Relaxed surfaces of ZnPS3 (C2/m)

Miller indices refer to the conventional cell with roughly a = 5.9 Å, b = 10.2 Å, c = 6.6 Å, beta = 107.2°. A slab's termination, or an adsorbate's site, needn't be the most stable one. Unless it was free, the lattice is the bulk crystal's, which may come from another functional.

A (001) slab (4 P, 12 S and 4 Zn atoms), relaxed in r2SCAN+rVV10:
20
Lattice="5.8956 0 0 2.9478 5.1061 0 0 0 23.4256" pbc="T T F"
S 0.009 0 6.86
S 2.965 1.696 6.856
S 5.913 3.41 6.856
P 3.945 0 7.371
Zn 0.993 1.706 8.46
Zn 3.941 3.4 8.46
P 3.946 0 9.566
S 1.981 0 10.064
S 4.923 1.7 10.071
S 1.976 3.406 10.071
S 3.951 0 13.361
S 1.009 1.7 13.355
S 3.957 3.406 13.355
P 1.986 0 13.86
Zn 4.939 1.706 14.966
Zn 1.992 3.4 14.966
P 1.988 0 16.054
S 0.028 0 16.566
S 2.967 1.696 16.569
S 5.914 3.41 16.569

A (011) slab (8 P, 24 S and 8 Zn atoms), relaxed in r2SCAN+rVV10:
40
Lattice="5.8956 0 0 1.953 11.9949 0 0 0 26.4701" pbc="T T F"
S 2.626 4.686 6.797
S 5.561 6.331 7.35
P 3.707 5.91 7.985
Zn 0.851 4.47 8.298
S 2.727 7.605 8.624
S 5.073 3.143 9.308
S 5.881 9.153 9.565
P 4.007 4.763 9.842
Zn 6.984 6.83 10.199
S 2.909 10.614 10.448
S 2.097 4.433 10.457
Zn 3.915 8.322 10.796
P 6.85 10.334 10.902
S 4.948 6.029 11.17
S 3.924 0.046 11.407
S 2.038 7.481 12.331
S 0.992 1.481 12.378
P 6.892 9.18 12.771
Zn 3.948 11.164 12.751
S 4.94 8.872 13.185
S 3.94 2.963 13.285
Zn 4.932 0.671 13.719
P 1.988 2.655 13.699
S 0.946 4.354 14.139
S 1.993 10.354 14.092
S 4.956 11.789 15.063
S 3.932 5.806 15.3
P 2.03 1.5 15.568
Zn 4.965 3.512 15.674
S 5.971 1.22 16.022
S 6.783 7.402 16.013
Zn 1.896 5.005 16.271
P 4.873 7.072 16.628
S 2.998 2.682 16.905
S 3.807 8.691 17.162
S 6.153 4.23 17.846
Zn 2.133 7.365 18.172
P 5.173 5.925 18.485
S 3.319 5.503 19.12
S 6.254 7.149 19.673

A (11-2) slab (8 P, 24 S and 8 Zn atoms), relaxed in r2SCAN+rVV10:
40
Lattice="5.8959 0 0 0.9771 10.5917 0 0 0 27.601" pbc="T T F"
S 4.256 3.639 6.766
S 1.318 5.22 7.478
P 3.175 4.745 8.064
Zn 6.025 3.277 8.251
S 4.154 6.375 8.856
S 1.813 1.868 9.125
P 2.882 3.429 9.806
S 1.007 7.831 9.918
Zn 5.799 5.454 10.342
S 4.787 3.041 10.396
S 3.977 9.204 10.933
Zn 2.969 6.892 11.084
S 1.937 4.572 11.243
P 5.932 8.883 11.356
S 1.014 10.535 12.006
S 4.855 5.916 12.525
S 2.958 1.316 13.068
P 5.897 7.567 13.114
Zn 2.942 9.546 13.272
S 1.95 7.219 13.503
S 5.919 2.725 14.098
Zn 4.927 0.398 14.329
P 1.971 2.378 14.487
S 4.91 8.628 14.533
S 3.014 4.028 15.076
S 1.936 10.001 15.595
P 1.937 1.062 16.245
S 5.931 5.373 16.358
Zn 4.9 3.053 16.517
S 3.892 0.74 16.668
S 3.082 6.904 17.205
Zn 2.069 4.49 17.259
S 0.965 2.113 17.683
P 4.987 6.516 17.795
S 6.055 8.077 18.476
S 3.714 3.57 18.745
Zn 1.843 6.667 19.35
P 4.694 5.199 19.537
S 0.655 4.724 20.123
S 3.612 6.306 20.835

A (111) slab (8 P, 24 S and 8 Zn atoms), relaxed in r2SCAN+rVV10:
40
Lattice="5.8959 0 0 -1.9718 9.2623 0 0 0 28.9887" pbc="T T F"
S 3.598 7.448 6.755
S 0.646 5.962 7.641
P -1.217 6.492 8.168
Zn 1.832 7.981 8.195
S 2.105 0.21 8.9
S 3.71 4.953 9.132
P -0.93 7.991 9.754
S 3.059 8.437 10.295
S 0.951 3.636 10.353
Zn 2.035 6.015 10.486
S 0.022 7.028 11.309
Zn -1.005 4.72 11.422
S 3.891 2.412 11.521
P 1.93 2.757 11.899
S 0.967 1.183 12.738
S 2.983 5.839 12.722
P 1.952 4.26 13.502
S 0 4.639 13.849
Zn 4.901 2.301 13.868
S 1.939 9.209 13.953
S 2.945 3.38 15.036
Zn 1.954 1.026 15.12
S -1.012 7.951 15.139
P 2.932 8.329 15.487
S -0.007 2.144 16.251
S 1.901 6.751 16.267
P 4.925 0.57 17.089
S 2.964 0.915 17.468
Zn -0.007 7.869 17.567
S -1.035 5.561 17.68
Zn 2.848 6.575 18.503
S 3.933 8.953 18.636
S 1.825 4.153 18.694
P -0.082 4.598 19.235
S 1.174 7.636 19.857
S 4.751 3.117 20.089
Zn 3.052 4.608 20.794
P 0.204 6.097 20.821
S 4.238 6.628 21.348
S 1.285 5.141 22.233

A (001) slab (6 P, 18 S and 6 Zn atoms), relaxed in r2SCAN+rVV10 with the first 10 atoms held:
30
Lattice="5.8956 0 0 2.9478 5.1061 0 0 0 29.7175" pbc="T T F"
S 3.945 0 13.274
S 1.012 1.693 13.262
S 3.96 3.413 13.262
P 1.987 0 13.77
Zn 4.937 1.711 14.859
Zn 1.99 3.395 14.859
P 1.993 0 15.947
S 0.034 0 16.444
S 2.967 1.693 16.456
S 5.915 3.413 16.456
S 0.009 0 6.767
S 2.966 1.697 6.765
S 5.913 3.409 6.765
P 3.945 0 7.278
Zn 0.993 1.706 8.369
Zn 3.941 3.4 8.369
P 3.945 0 9.472
S 1.981 0 9.974
S 4.923 1.699 9.979
S 1.976 3.407 9.979
S 1.998 0 19.744
S 4.951 1.699 19.738
S 2.003 3.407 19.738
P 0.034 0 20.245
Zn 2.986 1.706 21.349
Zn 5.934 3.4 21.349
P 0.034 0 22.44
S 3.97 0 22.951
S 1.014 1.697 22.953
S 3.961 3.409 22.953
